Relaxed structures from a DFT study of Ti on Ag's site at the intrinsic stacking fault on (111) in Ag (Fm-3m)

They can include metastable forms and reference structures, such as a clean host or a free molecule. Learned potentials proposed many of the starting structures, and made any amorphous part.

A guest at one site (Ag131Ti, net moment 1.7 μB), relaxed in r2SCAN:
132
Lattice="8.7081 -5.0276 0 0 10.0552 0 0 0 26.0866" pbc="T T T"
Ag 5.806 -3.353 2.362
Ag 1.451 -0.838 2.365
Ag 4.352 -0.837 2.361
Ag 7.258 -0.838 2.362
Ag 0 1.676 2.365
Ag 2.903 1.676 2.365
Ag 5.805 1.675 2.362
Ag 1.452 4.187 2.361
Ag 4.353 4.19 2.362
Ag 7.259 4.191 2.36
Ag 0 6.705 2.362
Ag 2.903 6.705 2.362
Ag 7.255 -4.189 4.733
Ag 5.802 -1.674 4.727
Ag 8.707 -1.675 4.734
Ag 1.452 0.838 4.732
Ag 4.356 0.838 4.734
Ag 7.257 0.838 4.732
Ag 2.904 3.353 4.734
Ag 5.808 3.354 4.727
Ag 1.451 5.862 4.727
Ag 4.354 5.866 4.732
Ag -0.001 8.377 4.733
Ag 2.903 8.378 4.734
Ag 4.353 -2.512 7.105
Ag 7.253 -2.511 7.096
Ag 2.904 -0.001 7.098
Ag 5.804 0 7.105
Ag 1.451 2.515 7.098
Ag 4.358 2.516 7.098
Ag 7.258 2.514 7.104
Ag 0.001 5.026 7.105
Ag 2.902 5.026 7.105
Ag 5.806 5.028 7.104
Ag 8.707 5.027 7.097
Ag 1.451 7.537 7.096
Ag 5.802 -3.347 9.472
Ag 1.45 -0.835 9.47
Ag 4.347 -0.833 9.479
Ag 7.252 -0.838 9.472
Ag 0.002 1.673 9.47
Ag 2.898 1.673 9.474
Ag 5.809 1.681 9.472
Ag 1.452 4.181 9.479
Ag 4.36 4.191 9.472
Ag 7.263 4.193 9.477
Ag 0.003 6.698 9.472
Ag 2.9 6.7 9.472
Ag 7.261 -4.187 11.846
Ag 2.89 -1.666 11.847
Ag 5.8 -1.674 11.847
Ti 1.444 0.834 11.847
Ag 4.346 0.847 11.847
Ag 7.256 0.834 11.846
Ag 0.002 3.336 11.847
Ag 2.906 3.34 11.847
Ag 5.809 3.354 11.847
Ag 1.45 5.86 11.847
Ag 4.35 5.867 11.846
Ag 0.005 8.382 11.846
Ag 5.803 -3.348 14.226
Ag 1.45 -0.835 14.227
Ag 4.347 -0.833 14.221
Ag 7.254 -0.837 14.226
Ag 0.002 1.673 14.227
Ag 2.898 1.673 14.224
Ag 5.809 1.68 14.226
Ag 1.452 4.182 14.221
Ag 4.359 4.191 14.226
Ag 7.263 4.194 14.223
Ag 0.002 6.699 14.226
Ag 2.902 6.701 14.226
Ag 7.254 -4.189 16.607
Ag 5.804 -1.674 16.594
Ag 8.707 -1.674 16.606
Ag 1.452 0.838 16.605
Ag 4.357 0.839 16.605
Ag 7.257 0.838 16.595
Ag 2.905 3.354 16.605
Ag 5.808 3.353 16.595
Ag 1.452 5.863 16.594
Ag 4.355 5.866 16.595
Ag 0 8.377 16.607
Ag 2.904 8.377 16.606
Ag 4.358 -2.515 18.97
Ag 7.256 -2.512 18.971
Ag 0 0 18.971
Ag 2.903 0 18.97
Ag 5.809 -0.002 18.97
Ag 1.452 2.514 18.97
Ag 4.356 2.515 18.971
Ag 7.254 2.513 18.97
Ag 0.001 5.032 18.97
Ag 2.903 5.032 18.97
Ag 5.803 5.025 18.97
Ag 1.452 7.54 18.971
Ag 5.807 -3.353 21.341
Ag 1.452 -0.838 21.339
Ag 4.354 -0.837 21.337
Ag 7.259 -0.838 21.341
Ag 0 1.676 21.339
Ag 2.903 1.676 21.339
Ag 5.805 1.674 21.341
Ag 1.452 4.189 21.337
Ag 4.352 4.19 21.341
Ag 7.258 4.19 21.338
Ag -0.001 6.706 21.341
Ag 2.904 6.706 21.341
Ag 7.257 -4.19 23.71
Ag 2.904 -1.675 23.71
Ag 5.806 -1.676 23.708
Ag 1.452 0.838 23.705
Ag 4.354 0.837 23.71
Ag 7.257 0.838 23.711
Ag 0.001 3.352 23.71
Ag 2.902 3.352 23.71
Ag 5.806 3.352 23.708
Ag 1.452 5.866 23.708
Ag 4.354 5.866 23.711
Ag 0 8.38 23.71
Ag 4.354 -2.513 26.08
Ag 7.258 -2.514 26.078
Ag 0.003 0.002 26.078
Ag 2.9 0.002 26.079
Ag 5.805 0 26.079
Ag 1.452 2.511 26.079
Ag 4.353 2.513 26.078
Ag 7.257 2.514 26.079
Ag 0.001 5.028 26.08
Ag 2.903 5.028 26.079
Ag 5.806 5.028 26.079
Ag 1.452 7.543 26.078

A guest at one site (Ag131Ti, net moment 1.8 μB), relaxed in r2SCAN:
132
Lattice="8.7081 -5.0276 0 0 10.0552 0 0 0 26.0866" pbc="T T T"
Ag 5.805 -3.352 2.36
Ag 8.707 -3.352 2.365
Ag 4.354 -0.839 2.365
Ag 7.254 -0.836 2.357
Ag 2.903 1.676 2.365
Ag 5.806 1.676 2.365
Ag 1.451 4.191 2.365
Ag 4.355 4.191 2.365
Ag 7.26 4.191 2.357
Ag 0 6.703 2.36
Ag 2.903 6.7 2.357
Ag 1.451 9.216 2.365
Ag 7.257 -4.189 4.733
Ag 5.805 -1.675 4.733
Ag 8.704 -1.674 4.729
Ag 1.451 0.838 4.732
Ag 4.354 0.838 4.732
Ag 7.256 0.838 4.733
Ag 2.903 3.352 4.732
Ag 5.809 3.354 4.729
Ag 1.451 5.865 4.733
Ag 4.354 5.865 4.733
Ag 0.001 8.38 4.733
Ag 2.903 8.375 4.729
Ag 7.254 -2.511 7.102
Ag 0.003 0.002 7.105
Ag 2.903 0.002 7.107
Ag 5.802 0.002 7.105
Ag 8.705 0.001 7.102
Ag 1.453 2.513 7.107
Ag 4.352 2.513 7.107
Ag 7.259 2.516 7.102
Ag 2.903 5.024 7.105
Ag 5.809 5.029 7.102
Ag 1.452 7.538 7.102
Ag 4.353 7.538 7.102
Ag 5.805 -3.352 9.472
Ag 1.455 -0.831 9.473
Ag 4.35 -0.831 9.473
Ag 7.257 -0.838 9.473
Ag 0.008 1.676 9.473
Ti 2.903 1.676 9.474
Ag 5.798 1.676 9.473
Ag 1.455 4.183 9.473
Ag 4.35 4.183 9.473
Ag 7.257 4.19 9.473
Ag 0 6.703 9.472
Ag 2.903 6.704 9.473
Ag 2.903 -1.672 11.846
Ag 5.808 -1.677 11.846
Ag 1.453 0.839 11.843
Ag 4.353 0.839 11.843
Ag 7.259 0.836 11.846
Ag 0.004 3.35 11.846
Ag 5.802 3.35 11.846
Ag 2.903 3.35 11.843
Ag 8.706 3.351 11.846
Ag 1.452 5.868 11.846
Ag 4.354 5.868 11.846
Ag 7.255 5.864 11.846
Ag 5.805 -3.352 14.222
Ag 8.706 -3.352 14.23
Ag 4.355 -0.84 14.23
Ag 7.256 -0.837 14.22
Ag 2.903 1.676 14.223
Ag 5.808 1.676 14.23
Ag 1.45 4.192 14.23
Ag 4.355 4.192 14.23
Ag 7.258 4.19 14.22
Ag 0 6.703 14.222
Ag 2.903 6.702 14.22
Ag 1.45 9.215 14.23
Ag 5.807 -1.677 16.601
Ag 8.705 -1.674 16.599
Ag 1.452 0.838 16.598
Ag 4.353 0.838 16.598
Ag 7.259 0.837 16.601
Ag 2.903 3.351 16.598
Ag 5.809 3.354 16.599
Ag 8.706 3.35 16.601
Ag 1.451 5.868 16.601
Ag 4.354 5.868 16.601
Ag 7.255 5.865 16.601
Ag 2.903 8.376 16.599
Ag 4.355 -2.512 18.971
Ag 7.258 -2.515 18.971
Ag 0.001 0 18.967
Ag 2.903 0 18.966
Ag 5.805 0 18.967
Ag 1.451 2.514 18.966
Ag 4.354 2.514 18.966
Ag 7.256 2.512 18.971
Ag 0.002 5.028 18.971
Ag 2.903 5.027 18.967
Ag 5.804 5.028 18.971
Ag 1.45 7.543 18.971
Ag 5.805 -3.352 21.342
Ag 1.451 -0.837 21.34
Ag 4.354 -0.837 21.34
Ag 7.257 -0.838 21.339
Ag 0.001 1.675 21.34
Ag 2.903 1.676 21.334
Ag 5.804 1.675 21.34
Ag 1.453 4.189 21.34
Ag 4.353 4.189 21.34
Ag 7.257 4.19 21.339
Ag 0 6.703 21.342
Ag 2.903 6.703 21.339
Ag 7.257 -4.19 23.71
Ag 2.903 -1.675 23.708
Ag 5.806 -1.675 23.71
Ag 1.454 0.839 23.709
Ag 4.351 0.839 23.709
Ag 7.256 0.837 23.71
Ag 2.903 3.349 23.709
Ag 0.001 3.351 23.708
Ag 5.804 3.351 23.708
Ag 1.452 5.866 23.71
Ag 4.353 5.866 23.71
Ag 0 8.38 23.71
Ag 4.354 -2.512 26.079
Ag 7.258 -2.515 26.079
Ag 0.002 0.001 26.078
Ag 2.903 0 26.083
Ag 5.803 0.001 26.078
Ag 1.451 2.514 26.083
Ag 4.354 2.514 26.083
Ag 7.256 2.513 26.079
Ag 0.001 5.027 26.079
Ag 2.903 5.025 26.078
Ag 5.804 5.027 26.079
Ag 1.451 7.543 26.079

A guest at one site (Ag131Ti, net moment 1.8 μB), relaxed in r2SCAN:
132
Lattice="8.7081 -5.0276 0 0 10.0552 0 0 0 26.0866" pbc="T T T"
Ag 5.802 -3.35 2.359
Ag 1.452 -0.838 2.362
Ag 4.353 -0.838 2.363
Ag 7.257 -0.839 2.363
Ag 0 1.676 2.362
Ag 2.906 1.678 2.359
Ag 5.806 1.676 2.363
Ag 1.451 4.189 2.363
Ag 4.355 4.19 2.363
Ag 7.256 4.189 2.362
Ag 0 6.699 2.359
Ag 2.902 6.704 2.363
Ag 7.259 -4.191 4.737
Ag 2.899 -1.674 4.735
Ag 5.802 -1.675 4.732
Ag 1.449 0.837 4.737
Ag 4.357 0.84 4.732
Ag 7.258 0.834 4.732
Ag 0 3.348 4.735
Ag 2.906 3.353 4.732
Ag 5.809 3.354 4.735
Ag 1.451 5.862 4.732
Ag 4.351 5.868 4.732
Ag 0 8.382 4.737
Ag 4.354 -2.514 7.103
Ag 7.26 -2.52 7.103
Ti 0 0 7.102
Ag 2.895 0 7.103
Ag 5.805 0 7.103
Ag 1.448 2.507 7.103
Ag 4.354 2.514 7.103
Ag 7.261 2.52 7.103
Ag 0 5.028 7.103
Ag 2.903 5.028 7.103
Ag 5.813 5.028 7.103
Ag 1.448 7.548 7.103
Ag 5.809 -3.354 9.471
Ag 1.45 -0.837 9.468
Ag 4.357 -0.84 9.473
Ag 7.258 -0.834 9.473
Ag 0 1.674 9.468
Ag 2.899 1.674 9.471
Ag 5.802 1.675 9.473
Ag 1.451 4.193 9.473
Ag 4.351 4.187 9.473
Ag 7.259 4.191 9.468
Ag 0 6.708 9.471
Ag 2.906 6.702 9.473
Ag 7.257 -4.19 11.847
Ag 5.807 -1.676 11.846
Ag 1.451 0.838 11.847
Ag 4.353 0.837 11.846
Ag 7.257 0.839 11.846
Ag 2.902 3.351 11.846
Ag 1.451 5.867 11.846
Ag 4.355 5.865 11.846
Ag 0 8.38 11.847
Ag 2.906 -1.678 11.851
Ag 5.802 3.35 11.851
Ag 0 3.356 11.851
Ag 5.803 -3.35 14.225
Ag 1.451 -0.838 14.223
Ag 4.356 -0.837 14.227
Ag 7.256 -0.837 14.227
Ag 0 1.676 14.223
Ag 2.905 1.677 14.225
Ag 5.805 1.674 14.227
Ag 1.453 4.191 14.227
Ag 4.352 4.19 14.227
Ag 7.257 4.19 14.223
Ag 0 6.7 14.225
Ag 2.903 6.702 14.227
Ag 7.257 -4.19 16.596
Ag 2.902 -1.675 16.597
Ag 5.807 -1.676 16.602
Ag 1.451 0.838 16.596
Ag 4.353 0.837 16.602
Ag 7.256 0.839 16.602
Ag 0 3.351 16.597
Ag 2.901 3.352 16.602
Ag 5.806 3.352 16.597
Ag 1.452 5.867 16.602
Ag 4.355 5.864 16.602
Ag 0 8.379 16.596
Ag 4.354 -2.514 18.969
Ag 7.258 -2.514 18.97
Ag 0 0 18.963
Ag 2.902 -0.001 18.97
Ag 5.805 0 18.972
Ag 1.45 2.513 18.97
Ag 4.354 2.514 18.969
Ag 7.256 2.515 18.97
Ag 0 5.027 18.969
Ag 2.903 5.028 18.972
Ag 5.806 5.027 18.97
Ag 1.452 7.543 18.97
Ag 5.806 -3.352 21.338
Ag 1.449 -0.836 21.339
Ag 4.354 -0.839 21.34
Ag 7.257 -0.838 21.34
Ag 0 1.673 21.339
Ag 2.902 1.675 21.338
Ag 5.805 1.677 21.34
Ag 1.451 4.19 21.34
Ag 4.354 4.189 21.34
Ag 7.259 4.191 21.339
Ag 0 6.705 21.338
Ag 2.903 6.704 21.34
Ag 7.257 -4.19 23.713
Ag 2.901 -1.675 23.708
Ag 5.807 -1.676 23.709
Ag 1.451 0.838 23.713
Ag 4.353 0.837 23.709
Ag 7.256 0.84 23.709
Ag 0 3.349 23.708
Ag 2.901 3.351 23.709
Ag 5.807 3.353 23.708
Ag 1.452 5.867 23.709
Ag 4.355 5.865 23.709
Ag 0 8.379 23.713
Ag 4.351 -2.512 26.074
Ag 7.256 -2.513 26.082
Ag 0 0 26.081
Ag 2.904 0 26.082
Ag 5.805 0 26.077
Ag 1.452 2.515 26.082
Ag 4.357 2.516 26.074
Ag 7.256 2.513 26.082
Ag 0 5.024 26.074
Ag 2.903 5.028 26.077
Ag 5.804 5.028 26.082
Ag 1.452 7.54 26.082

A guest at one site (Ag131Ti, net moment 1.8 μB), relaxed in r2SCAN:
132
Lattice="8.7081 -5.0276 0 0 10.0552 0 0 0 26.0866" pbc="T T T"
Ag 5.805 -3.352 2.363
Ag 1.455 -0.831 2.363
Ag 4.35 -0.831 2.363
Ag 7.257 -0.838 2.363
Ag 0.008 1.676 2.363
Ti 2.903 1.676 2.363
Ag 5.798 1.676 2.363
Ag 1.455 4.183 2.363
Ag 4.35 4.183 2.363
Ag 7.257 4.19 2.363
Ag 0 6.703 2.363
Ag 2.903 6.703 2.363
Ag 2.903 -1.672 4.731
Ag 5.809 -1.677 4.733
Ag 1.453 0.839 4.728
Ag 4.352 0.839 4.728
Ag 7.259 0.836 4.733
Ag 0.003 3.35 4.731
Ag 2.903 3.349 4.728
Ag 5.802 3.35 4.731
Ag 8.705 3.351 4.733
Ag 1.452 5.869 4.733
Ag 4.353 5.869 4.733
Ag 7.254 5.863 4.733
Ag 4.354 -2.513 7.102
Ag 7.257 -2.514 7.102
Ag 2.903 -0.001 7.103
Ag 5.809 -0.002 7.107
Ag 1.451 2.514 7.103
Ag 4.355 2.514 7.103
Ag 7.256 2.513 7.102
Ag 0.001 5.027 7.102
Ag 2.903 5.032 7.107
Ag 5.805 5.027 7.102
Ag 8.704 5.025 7.107
Ag 1.451 7.542 7.102
Ag 5.805 -3.352 9.475
Ag 8.707 -3.352 9.47
Ag 4.355 -0.839 9.47
Ag 7.26 -0.84 9.478
Ag 2.903 1.676 9.47
Ag 5.806 1.676 9.47
Ag 1.451 4.191 9.47
Ag 4.354 4.191 9.47
Ag 7.254 4.188 9.478
Ag 0 6.703 9.475
Ag 2.903 6.707 9.478
Ag 1.451 9.216 9.47
Ag 7.258 -4.189 11.848
Ag 2.903 -1.673 11.848
Ag 5.804 -1.676 11.848
Ag 1.451 0.838 11.843
Ag 4.354 0.838 11.843
Ag 7.256 0.839 11.848
Ag 0.002 3.35 11.848
Ag 2.903 3.352 11.843
Ag 5.803 3.35 11.848
Ag 1.451 5.864 11.848
Ag 4.355 5.864 11.848
Ag 0.002 8.38 11.848
Ag 5.805 -3.352 14.227
Ag 1.451 -0.836 14.226
Ag 4.355 -0.836 14.226
Ag 7.258 -0.838 14.224
Ag 0.001 1.674 14.226
Ag 2.903 1.676 14.22
Ag 5.804 1.674 14.226
Ag 1.453 4.19 14.226
Ag 4.352 4.19 14.226
Ag 7.256 4.189 14.224
Ag 0 6.703 14.227
Ag 2.903 6.705 14.224
Ag 7.257 -4.191 16.599
Ag 2.903 -1.674 16.598
Ag 5.806 -1.675 16.599
Ag 1.454 0.84 16.6
Ag 4.351 0.84 16.6
Ag 7.257 0.837 16.599
Ag 2.903 3.349 16.6
Ag 0.001 3.351 16.598
Ag 5.804 3.351 16.598
Ag 1.452 5.866 16.599
Ag 4.353 5.866 16.599
Ag -0.001 8.38 16.599
Ag 4.354 -2.512 18.968
Ag 7.258 -2.515 18.968
Ag 0.002 0.001 18.967
Ag 2.903 0 18.973
Ag 5.803 0.001 18.967
Ag 1.451 2.514 18.973
Ag 4.354 2.514 18.973
Ag 7.255 2.513 18.968
Ag 0.002 5.027 18.968
Ag 2.903 5.025 18.967
Ag 5.804 5.027 18.968
Ag 1.451 7.543 18.968
Ag 5.805 -3.352 21.337
Ag 8.707 -3.352 21.342
Ag 4.354 -0.839 21.342
Ag 7.254 -0.836 21.334
Ag 2.903 1.676 21.342
Ag 5.806 1.676 21.342
Ag 1.451 4.191 21.342
Ag 4.355 4.191 21.342
Ag 7.26 4.191 21.334
Ag 0 6.703 21.337
Ag 2.903 6.7 21.334
Ag 1.451 9.216 21.342
Ag 7.257 -4.189 23.71
Ag 5.805 -1.676 23.71
Ag 8.704 -1.674 23.705
Ag 1.451 0.838 23.709
Ag 4.355 0.838 23.709
Ag 7.256 0.838 23.71
Ag 2.903 3.352 23.709
Ag 5.809 3.354 23.705
Ag 1.451 5.865 23.71
Ag 4.354 5.865 23.71
Ag 0.001 8.38 23.71
Ag 2.903 8.375 23.705
Ag 7.254 -2.511 26.079
Ag 0.003 0.002 26.082
Ag 2.903 0.002 26.084
Ag 5.802 0.002 26.082
Ag 8.705 0.001 26.079
Ag 1.453 2.513 26.084
Ag 4.352 2.513 26.084
Ag 7.259 2.516 26.079
Ag 2.903 5.024 26.082
Ag 5.809 5.029 26.079
Ag 1.452 7.538 26.079
Ag 4.353 7.538 26.079

A guest at one site (Ag131Ti, net moment 1.8 μB), relaxed in r2SCAN:
132
Lattice="8.7081 -5.0276 0 0 10.0552 0 0 0 26.0866" pbc="T T T"
Ag 5.809 -3.354 2.36
Ag 1.449 -0.837 2.358
Ag 4.357 -0.84 2.363
Ag 7.258 -0.834 2.363
Ag 0 1.673 2.358
Ag 2.899 1.674 2.36
Ag 5.802 1.675 2.363
Ag 1.451 4.193 2.363
Ag 4.351 4.187 2.363
Ag 7.259 4.191 2.358
Ag 0 6.707 2.36
Ag 2.906 6.702 2.363
Ag 7.256 -4.189 4.733
Ag 2.906 -1.678 4.737
Ag 5.806 -1.676 4.732
Ag 1.452 0.838 4.733
Ag 4.353 0.838 4.732
Ag 7.257 0.839 4.732
Ag 5.802 3.35 4.737
Ag 0 3.356 4.737
Ag 2.902 3.351 4.732
Ag 1.451 5.866 4.732
Ag 4.355 5.865 4.732
Ag 0 8.379 4.733
Ag 4.357 -2.515 7.108
Ag 7.256 -2.513 7.1
Ag 0 0 7.1
Ag 2.904 0 7.1
Ag 5.805 0 7.105
Ag 1.452 2.515 7.1
Ag 4.351 2.512 7.108
Ag 7.256 2.513 7.1
Ag 0 5.031 7.108
Ag 2.903 5.028 7.105
Ag 5.804 5.027 7.1
Ag 1.452 7.541 7.1
Ag 5.807 -3.353 9.474
Ag 1.451 -0.838 9.469
Ag 4.353 -0.837 9.473
Ag 7.256 -0.84 9.473
Ag 0 1.676 9.469
Ag 2.901 1.675 9.474
Ag 5.807 1.676 9.473
Ag 1.452 4.188 9.473
Ag 4.355 4.191 9.473
Ag 7.257 4.19 9.469
Ag 0 6.706 9.474
Ag 2.901 6.704 9.473
Ag 7.259 -4.191 11.847
Ag 2.902 -1.675 11.847
Ag 5.805 -1.676 11.847
Ag 1.449 0.837 11.847
Ag 4.354 0.838 11.847
Ag 7.257 0.838 11.847
Ag 0 3.35 11.847
Ag 2.903 3.351 11.847
Ag 5.806 3.352 11.847
Ag 1.451 5.865 11.847
Ag 4.354 5.866 11.847
Ag 0 8.382 11.847
Ag 5.806 -3.352 14.225
Ag 1.449 -0.837 14.225
Ag 4.354 -0.838 14.225
Ag 7.257 -0.838 14.225
Ag 0 1.673 14.225
Ag 2.902 1.675 14.225
Ag 5.805 1.676 14.225
Ag 1.451 4.19 14.225
Ag 4.354 4.189 14.225
Ag 7.259 4.191 14.225
Ag 0 6.705 14.225
Ag 2.903 6.704 14.225
Ag 7.257 -4.19 16.603
Ag 2.901 -1.675 16.597
Ag 5.807 -1.676 16.599
Ag 1.451 0.838 16.603
Ag 4.353 0.837 16.599
Ag 7.256 0.84 16.599
Ag 0 3.35 16.597
Ag 2.901 3.351 16.599
Ag 5.807 3.353 16.597
Ag 1.452 5.867 16.599
Ag 4.355 5.864 16.599
Ag 0 8.379 16.603
Ag 4.351 -2.512 18.964
Ag 7.256 -2.513 18.972
Ag 0 0 18.972
Ag 2.904 0 18.972
Ag 5.805 0 18.967
Ag 1.452 2.515 18.972
Ag 4.357 2.515 18.964
Ag 7.256 2.513 18.972
Ag 0 5.024 18.964
Ag 2.903 5.028 18.967
Ag 5.804 5.028 18.972
Ag 1.452 7.54 18.972
Ag 5.802 -3.35 21.335
Ag 1.452 -0.838 21.339
Ag 4.353 -0.838 21.34
Ag 7.257 -0.839 21.34
Ag 0 1.676 21.339
Ag 2.906 1.678 21.335
Ag 5.806 1.676 21.34
Ag 1.451 4.189 21.34
Ag 4.355 4.19 21.34
Ag 7.256 4.189 21.339
Ag 0 6.699 21.335
Ag 2.902 6.704 21.34
Ag 7.259 -4.191 23.714
Ag 2.899 -1.674 23.711
Ag 5.802 -1.675 23.709
Ag 1.449 0.837 23.714
Ag 4.357 0.84 23.709
Ag 7.258 0.834 23.709
Ag 0 3.348 23.711
Ag 2.906 3.353 23.709
Ag 5.809 3.354 23.711
Ag 1.451 5.862 23.709
Ag 4.351 5.868 23.709
Ag 0 8.382 23.714
Ag 4.354 -2.514 26.079
Ag 7.261 -2.52 26.079
Ti 0 0 26.079
Ag 2.895 0 26.079
Ag 5.805 0 26.079
Ag 1.448 2.507 26.079
Ag 4.354 2.514 26.079
Ag 7.261 2.52 26.079
Ag 0 5.028 26.079
Ag 2.903 5.028 26.079
Ag 5.813 5.028 26.079
Ag 1.448 7.548 26.079
